Relaxed surfaces of SrSc4O6 (Cmcm)

Miller indices refer to the conventional cell with roughly a = 3.2 Å, b = 10.5 Å, c = 16.2 Å. A slab's termination, or an adsorbate's site, needn't be the most stable one. Unless it was free, the lattice is the bulk crystal's, which may come from another functional.

A (130) slab with OH added as an adsorbate (HO49Sc32Sr8), relaxed in RPBE with the first 58 atoms held:
90
Lattice="7.1648 0 0 0 16.3304 0 0 0 25.0721" pbc="T T F"
Sr 1.122 4.083 6.282
O 3.602 4.083 6.406
O 6.279 2.451 6.842
O 6.279 5.715 6.842
Sc 4.223 2.26 7.065
Sc 4.223 5.906 7.065
O 2.116 1.318 7.412
O 2.116 6.847 7.412
Sc 7.044 0.733 7.605
Sc 7.044 7.432 7.605
O 4.961 0.022 7.761
O 4.961 8.143 7.761
Sc 2.848 8.769 8.007
Sc 2.848 15.727 8.007
O 0.667 9.387 8.194
O 0.667 15.108 8.194
Sc 5.738 10.302 8.483
Sr 1.787 12.248 8.513
Sc 5.738 14.194 8.483
O 3.656 10.575 8.672
O 6.427 12.248 8.663
O 3.656 13.92 8.672
O 1.5 4.083 8.754
Sr 6.244 4.083 8.847
O 4.162 2.544 9.122
O 4.162 5.621 9.122
Sc 2.047 2.207 9.392
Sc 2.047 5.959 9.392
O 7.135 1.394 9.663
O 7.135 6.771 9.663
Sc 4.992 0.687 9.885
Sc 4.992 7.479 9.885
O 2.836 0 10.097
O 2.836 8.165 10.097
Sc 0.681 8.852 10.309
Sc 0.681 15.644 10.309
O 5.702 9.559 10.532
O 5.702 14.936 10.532
Sc 3.611 10.323 10.803
Sc 3.611 14.173 10.803
O 1.486 10.656 11.042
O 1.486 13.84 11.042
Sr 4.054 4.083 11.205
O 6.523 4.083 11.28
O 4.149 12.248 11.293
Sr 6.619 12.248 11.367
O 2.022 2.49 11.53
O 2.022 5.675 11.53
Sc 7.061 2.158 11.769
Sc 7.061 6.007 11.769
O 4.971 1.394 12.041
O 4.971 6.771 12.041
Sc 2.827 0.687 12.263
Sc 2.827 7.479 12.263
O 0.672 0 12.475
O 0.672 8.165 12.475
Sc 5.681 8.852 12.687
Sc 5.681 15.644 12.687
O 3.524 9.547 12.941
O 3.53 14.939 12.909
Sc 1.408 10.417 13.207
Sc 1.468 14.132 13.177
O 6.517 10.662 13.445
O 6.51 13.793 13.444
Sr 4.474 12.206 13.763
O 2.025 12.258 13.827
O 7.015 2.417 13.893
O 4.251 4.082 13.911
O 7.033 5.749 13.919
Sr 1.729 4.071 14.003
Sc 4.933 2.133 14.096
Sc 4.929 6.032 14.072
O 2.84 1.234 14.369
O 2.849 6.939 14.382
Sc 0.624 7.587 14.527
Sc 0.672 0.623 14.567
O 5.656 8.094 14.761
O 5.715 16.307 14.809
Sc 3.609 8.911 14.97
Sc 3.612 15.603 14.97
O 1.46 9.458 15.085
O 1.393 15.03 15.159
Sc 6.439 14.144 15.492
O 4.379 13.892 15.727
Sc 6.442 10.438 15.845
O 4.374 10.602 15.774
O 7.06 12.349 16.15
Sr 2.36 12.28 16.301
O 6.945 9.508 17.507
H 6.453 9.389 18.33

A (130) slab with OH added as an adsorbate (HO49Sc32Sr8), relaxed in RPBE with the first 58 atoms held:
90
Lattice="7.1648 0 0 0 16.3304 0 0 0 25.0721" pbc="T T F"
Sr 1.122 4.083 6.282
O 3.602 4.083 6.406
O 6.279 2.451 6.842
O 6.279 5.715 6.842
Sc 4.223 2.26 7.065
Sc 4.223 5.906 7.065
O 2.116 1.318 7.412
O 2.116 6.847 7.412
Sc 7.044 0.733 7.605
Sc 7.044 7.432 7.605
O 4.961 0.022 7.761
O 4.961 8.143 7.761
Sc 2.848 8.769 8.007
Sc 2.848 15.727 8.007
O 0.667 9.387 8.194
O 0.667 15.108 8.194
Sc 5.738 10.302 8.483
Sr 1.787 12.248 8.513
Sc 5.738 14.194 8.483
O 3.656 10.575 8.672
O 6.427 12.248 8.663
O 3.656 13.92 8.672
O 1.5 4.083 8.754
Sr 6.244 4.083 8.847
O 4.162 2.544 9.122
O 4.162 5.621 9.122
Sc 2.047 2.207 9.392
Sc 2.047 5.959 9.392
O 7.135 1.394 9.663
O 7.135 6.771 9.663
Sc 4.992 0.687 9.885
Sc 4.992 7.479 9.885
O 2.836 0 10.097
O 2.836 8.165 10.097
Sc 0.681 8.852 10.309
Sc 0.681 15.644 10.309
O 5.702 9.559 10.532
O 5.702 14.936 10.532
Sc 3.611 10.323 10.803
Sc 3.611 14.173 10.803
O 1.486 10.656 11.042
O 1.486 13.84 11.042
Sr 4.054 4.083 11.205
O 6.523 4.083 11.28
O 4.149 12.248 11.293
Sr 6.619 12.248 11.367
O 2.022 2.49 11.53
O 2.022 5.675 11.53
Sc 7.061 2.158 11.769
Sc 7.061 6.007 11.769
O 4.971 1.394 12.041
O 4.971 6.771 12.041
Sc 2.827 0.687 12.263
Sc 2.827 7.479 12.263
O 0.672 0 12.475
O 0.672 8.165 12.475
Sc 5.681 8.852 12.687
Sc 5.681 15.644 12.687
O 3.528 14.889 12.928
O 3.552 9.53 12.973
Sc 1.326 10.365 13.202
O 6.495 10.657 13.21
Sc 1.465 14.08 13.202
O 6.515 13.794 13.502
Sr 4.427 12.136 13.79
O 7.016 2.449 13.882
O 4.242 4.05 13.897
O 7.037 5.767 13.881
O 1.902 12.196 13.888
Sc 4.931 2.089 14.089
Sr 1.725 4.138 14.081
Sc 4.922 5.984 14.092
O 2.938 6.932 14.316
O 2.827 1.237 14.402
Sc 0.72 0.683 14.522
Sc 0.525 7.619 14.608
O 5.602 8.004 14.724
O 5.722 0.004 14.855
Sc 3.573 15.586 14.94
Sc 3.67 8.906 15.015
O 1.559 9.362 15.105
O 1.397 15.085 15.119
Sc 6.509 14.385 15.477
O 4.423 13.852 15.796
O 4.115 10.76 15.92
Sr 1.598 11.528 16.412
O 6.728 12.787 16.781
Sc 4.813 12.285 17.016
O 3.228 12.266 18.304
H 2.977 12.794 19.074

A (130) slab with C added as an adsorbate (CO48Sc32Sr8), relaxed in RPBE with the first 58 atoms held:
89
Lattice="7.1648 0 0 0 16.3304 0 0 0 25.0721" pbc="T T F"
Sr 1.122 4.083 6.282
O 3.602 4.083 6.406
O 6.279 2.451 6.842
O 6.279 5.715 6.842
Sc 4.223 2.26 7.065
Sc 4.223 5.906 7.065
O 2.116 1.318 7.412
O 2.116 6.847 7.412
Sc 7.044 0.733 7.605
Sc 7.044 7.432 7.605
O 4.961 0.022 7.761
O 4.961 8.143 7.761
Sc 2.848 8.769 8.007
Sc 2.848 15.727 8.007
O 0.667 9.387 8.194
O 0.667 15.108 8.194
Sc 5.738 10.302 8.483
Sr 1.787 12.248 8.513
Sc 5.738 14.194 8.483
O 3.656 10.575 8.672
O 6.427 12.248 8.663
O 3.656 13.92 8.672
O 1.5 4.083 8.754
Sr 6.244 4.083 8.847
O 4.162 2.544 9.122
O 4.162 5.621 9.122
Sc 2.047 2.207 9.392
Sc 2.047 5.959 9.392
O 7.135 1.394 9.663
O 7.135 6.771 9.663
Sc 4.992 0.687 9.885
Sc 4.992 7.479 9.885
O 2.836 0 10.097
O 2.836 8.165 10.097
Sc 0.681 8.852 10.309
Sc 0.681 15.644 10.309
O 5.702 9.559 10.532
O 5.702 14.936 10.532
Sc 3.611 10.323 10.803
Sc 3.611 14.173 10.803
O 1.486 10.656 11.042
O 1.486 13.84 11.042
Sr 4.054 4.083 11.205
O 6.523 4.083 11.28
O 4.149 12.248 11.293
Sr 6.619 12.248 11.367
O 2.022 2.49 11.53
O 2.022 5.675 11.53
Sc 7.061 2.158 11.769
Sc 7.061 6.007 11.769
O 4.971 1.394 12.041
O 4.971 6.771 12.041
Sc 2.827 0.687 12.263
Sc 2.827 7.479 12.263
O 0.672 0 12.475
O 0.672 8.165 12.475
Sc 5.681 8.852 12.687
Sc 5.681 15.644 12.687
O 3.577 9.463 12.933
O 3.497 14.98 12.931
Sc 1.303 10.276 13.209
O 6.475 10.626 13.218
Sc 1.462 14.008 13.229
O 6.512 13.818 13.487
O 6.949 5.648 13.759
O 1.924 12.165 13.813
O 7.025 2.45 13.889
O 4.242 4.026 13.882
Sr 4.432 12.085 14.006
Sc 4.934 2.143 14.093
Sr 1.736 4.376 14.111
Sc 5.02 5.952 14.093
O 3.084 6.824 14.223
O 2.857 1.219 14.372
Sc 0.712 0.698 14.484
O 5.502 8.05 14.677
O 5.702 0.057 14.769
O 1.615 9.353 15.025
Sc 3.528 15.563 15
Sc 3.601 8.797 15.055
O 1.386 15.127 15.105
Sc 6.435 14.281 15.542
O 4.432 14 15.7
Sc 0.018 8.412 15.891
O 4.063 10.548 16.007
Sr 1.669 11.353 16.561
O 6.787 12.686 16.602
Sc 5.618 11.111 17.25
C 6.999 9.684 17.423

A (130) slab with C added as an adsorbate (CO48Sc32Sr8), relaxed in RPBE with the first 58 atoms held:
89
Lattice="7.1648 0 0 0 16.3304 0 0 0 25.0721" pbc="T T F"
Sr 1.122 4.083 6.282
O 3.602 4.083 6.406
O 6.279 2.451 6.842
O 6.279 5.715 6.842
Sc 4.223 2.26 7.065
Sc 4.223 5.906 7.065
O 2.116 1.318 7.412
O 2.116 6.847 7.412
Sc 7.044 0.733 7.605
Sc 7.044 7.432 7.605
O 4.961 0.022 7.761
O 4.961 8.143 7.761
Sc 2.848 8.769 8.007
Sc 2.848 15.727 8.007
O 0.667 9.387 8.194
O 0.667 15.108 8.194
Sc 5.738 10.302 8.483
Sr 1.787 12.248 8.513
Sc 5.738 14.194 8.483
O 3.656 10.575 8.672
O 6.427 12.248 8.663
O 3.656 13.92 8.672
O 1.5 4.083 8.754
Sr 6.244 4.083 8.847
O 4.162 2.544 9.122
O 4.162 5.621 9.122
Sc 2.047 2.207 9.392
Sc 2.047 5.959 9.392
O 7.135 1.394 9.663
O 7.135 6.771 9.663
Sc 4.992 0.687 9.885
Sc 4.992 7.479 9.885
O 2.836 0 10.097
O 2.836 8.165 10.097
Sc 0.681 8.852 10.309
Sc 0.681 15.644 10.309
O 5.702 9.559 10.532
O 5.702 14.936 10.532
Sc 3.611 10.323 10.803
Sc 3.611 14.173 10.803
O 1.486 10.656 11.042
O 1.486 13.84 11.042
Sr 4.054 4.083 11.205
O 6.523 4.083 11.28
O 4.149 12.248 11.293
Sr 6.619 12.248 11.367
O 2.022 2.49 11.53
O 2.022 5.675 11.53
Sc 7.061 2.158 11.769
Sc 7.061 6.007 11.769
O 4.971 1.394 12.041
O 4.971 6.771 12.041
Sc 2.827 0.687 12.263
Sc 2.827 7.479 12.263
O 0.672 0 12.475
O 0.672 8.165 12.475
Sc 5.681 8.852 12.687
Sc 5.681 15.644 12.687
O 3.524 9.494 12.732
O 3.516 14.874 12.918
Sc 1.473 13.99 13.202
Sc 1.427 10.164 13.27
O 6.497 10.728 13.361
O 6.514 13.77 13.444
Sr 4.382 12.172 13.734
O 1.992 12.107 13.831
O 7.022 2.389 13.935
O 4.143 3.823 13.938
Sr 1.693 4.118 13.942
O 7.032 5.786 13.89
Sc 4.919 1.978 14.095
O 3.184 6.879 14.305
O 2.811 1.122 14.425
Sc 4.959 5.649 14.435
Sc 0.694 0.576 14.498
O 5.785 8.532 14.589
O 5.704 16.287 14.832
Sc 3.58 15.47 14.96
O 1.39 14.993 15.119
Sc 0.035 7.295 15.336
O 1.095 9.546 15.368
Sc 6.379 10.449 15.488
Sc 6.465 14.047 15.495
Sc 4.144 8.141 15.721
O 4.421 13.809 15.689
O 4.386 10.325 15.978
O 7.042 12.274 16.178
C 5.483 6.594 16.285
Sr 2.307 11.674 16.31

A (130) slab with C added as an adsorbate (CO48Sc32Sr8), relaxed in RPBE with the first 58 atoms held:
89
Lattice="7.1648 0 0 0 16.3304 0 0 0 25.0721" pbc="T T F"
Sr 1.122 4.083 6.282
O 3.602 4.083 6.406
O 6.279 2.451 6.842
O 6.279 5.715 6.842
Sc 4.223 2.26 7.065
Sc 4.223 5.906 7.065
O 2.116 1.318 7.412
O 2.116 6.847 7.412
Sc 7.044 0.733 7.605
Sc 7.044 7.432 7.605
O 4.961 0.022 7.761
O 4.961 8.143 7.761
Sc 2.848 8.769 8.007
Sc 2.848 15.727 8.007
O 0.667 9.387 8.194
O 0.667 15.108 8.194
Sc 5.738 10.302 8.483
Sr 1.787 12.248 8.513
Sc 5.738 14.194 8.483
O 3.656 10.575 8.672
O 6.427 12.248 8.663
O 3.656 13.92 8.672
O 1.5 4.083 8.754
Sr 6.244 4.083 8.847
O 4.162 2.544 9.122
O 4.162 5.621 9.122
Sc 2.047 2.207 9.392
Sc 2.047 5.959 9.392
O 7.135 1.394 9.663
O 7.135 6.771 9.663
Sc 4.992 0.687 9.885
Sc 4.992 7.479 9.885
O 2.836 0 10.097
O 2.836 8.165 10.097
Sc 0.681 8.852 10.309
Sc 0.681 15.644 10.309
O 5.702 9.559 10.532
O 5.702 14.936 10.532
Sc 3.611 10.323 10.803
Sc 3.611 14.173 10.803
O 1.486 10.656 11.042
O 1.486 13.84 11.042
Sr 4.054 4.083 11.205
O 6.523 4.083 11.28
O 4.149 12.248 11.293
Sr 6.619 12.248 11.367
O 2.022 2.49 11.53
O 2.022 5.675 11.53
Sc 7.061 2.158 11.769
Sc 7.061 6.007 11.769
O 4.971 1.394 12.041
O 4.971 6.771 12.041
Sc 2.827 0.687 12.263
Sc 2.827 7.479 12.263
O 0.672 0 12.475
O 0.672 8.165 12.475
Sc 5.681 8.852 12.687
Sc 5.681 15.644 12.687
O 3.551 9.472 12.711
O 3.528 14.942 12.897
O 6.502 10.635 13.199
Sc 1.501 14.024 13.198
Sc 1.362 10.279 13.305
O 6.549 13.765 13.494
O 4.261 3.966 13.84
Sr 4.531 12.007 13.817
O 7.04 2.406 13.916
O 2.054 12.183 13.853
Sr 1.747 4.323 13.992
O 6.988 5.797 13.977
Sc 4.913 5.932 14.021
Sc 4.952 2.081 14.075
O 2.989 6.652 14.244
O 2.863 1.168 14.401
Sc 0.725 0.624 14.513
O 5.471 7.979 14.47
O 5.735 16.3 14.814
Sc 3.646 15.544 14.948
O 1.453 15.013 15.12
O 1.069 9.643 15.234
Sc 0.18 7.751 15.34
Sc 6.51 14.12 15.554
O 4.441 13.857 15.73
O 4.539 10.601 15.927
Sc 4.424 8.595 16.09
Sr 2.487 12.286 16.324
Sc 6.592 10.494 16.355
O 0.066 12.519 16.517
C 6.26 8.475 16.993
